Relaxed surfaces of RhGe (Pnma)

Miller indices refer to the conventional cell with roughly a = 5.7 Å, b = 3.2 Å, c = 6.5 Å. A slab's termination, or an adsorbate's site, needn't be the most stable one. Unless it was free, the lattice is the bulk crystal's, which may come from another functional.

A (011) slab (12 Ge and 12 Rh atoms), relaxed in RPBE:
24
Lattice="5.7457 0 0 0 7.3463 0 0 0 22.2057" pbc="T T F"
Ge 3.962 0.946 7.404
Ge 4.657 4.619 7.404
Rh 0.025 2.507 8.023
Rh 2.848 6.18 8.023
Rh 2.955 3.035 8.265
Rh 5.664 6.709 8.265
Ge 1.702 0.922 8.988
Ge 1.171 4.595 8.988
Ge 4.624 2.912 10.176
Ge 3.995 6.585 10.176
Rh 0.016 0.813 11.025
Rh 2.857 4.486 11.025
Rh 2.889 1.321 11.18
Rh 5.73 4.994 11.18
Ge 1.122 2.895 12.03
Ge 1.751 6.568 12.03
Ge 4.575 1.211 13.218
Ge 4.043 4.885 13.218
Rh 2.791 2.771 13.941
Rh 0.082 6.444 13.941
Rh 5.721 3.3 14.183
Rh 2.897 6.973 14.183
Ge 1.089 1.187 14.801
Ge 1.784 4.861 14.801

A (011) slab with H added as an adsorbate (12 Ge, 1 H and 12 Rh atoms), relaxed in RPBE with the first 14 atoms held:
25
Lattice="5.7457 0 0 0 7.3463 0 0 0 22.2057" pbc="T T F"
Ge 3.962 0.946 6.154
Ge 4.657 4.619 6.154
Rh 0.025 2.507 6.773
Rh 2.848 6.18 6.773
Rh 2.955 3.035 7.015
Rh 5.664 6.709 7.015
Ge 1.702 0.922 7.738
Ge 1.171 4.595 7.738
Ge 4.624 2.912 8.926
Ge 3.995 6.585 8.926
Rh 0.016 0.813 9.775
Rh 2.857 4.486 9.775
Rh 2.889 1.321 9.93
Rh 5.73 4.994 9.93
Ge 1.106 2.893 10.773
Ge 1.75 6.568 10.776
Ge 4.577 1.19 11.939
Ge 4.048 4.917 11.938
Rh 0.079 6.457 12.704
Rh 2.848 2.797 12.774
Rh 2.894 6.983 12.933
Rh 5.71 3.309 13.023
Ge 1.092 1.195 13.569
Ge 1.779 4.885 13.564
H 4.158 3.025 13.913

A (011) slab with H added as an adsorbate (12 Ge, 1 H and 12 Rh atoms), relaxed in RPBE with the first 14 atoms held:
25
Lattice="5.7457 0 0 0 7.3463 0 0 0 22.2057" pbc="T T F"
Ge 3.962 0.946 6.154
Ge 4.657 4.619 6.154
Rh 0.025 2.507 6.773
Rh 2.848 6.18 6.773
Rh 2.955 3.035 7.015
Rh 5.664 6.709 7.015
Ge 1.702 0.922 7.738
Ge 1.171 4.595 7.738
Ge 4.624 2.912 8.926
Ge 3.995 6.585 8.926
Rh 0.016 0.813 9.775
Rh 2.857 4.486 9.775
Rh 2.889 1.321 9.93
Rh 5.73 4.994 9.93
Ge 1.136 2.89 10.753
Ge 1.744 6.578 10.757
Ge 4.654 1.284 12.029
Ge 4.033 4.957 11.983
Rh 2.792 2.831 12.639
Rh 0.102 6.491 12.629
Rh 0.001 3.39 12.836
Rh 2.899 7.073 12.854
Ge 1.798 4.942 13.567
Ge 1.104 1.267 13.753
H 0.827 1.251 15.299
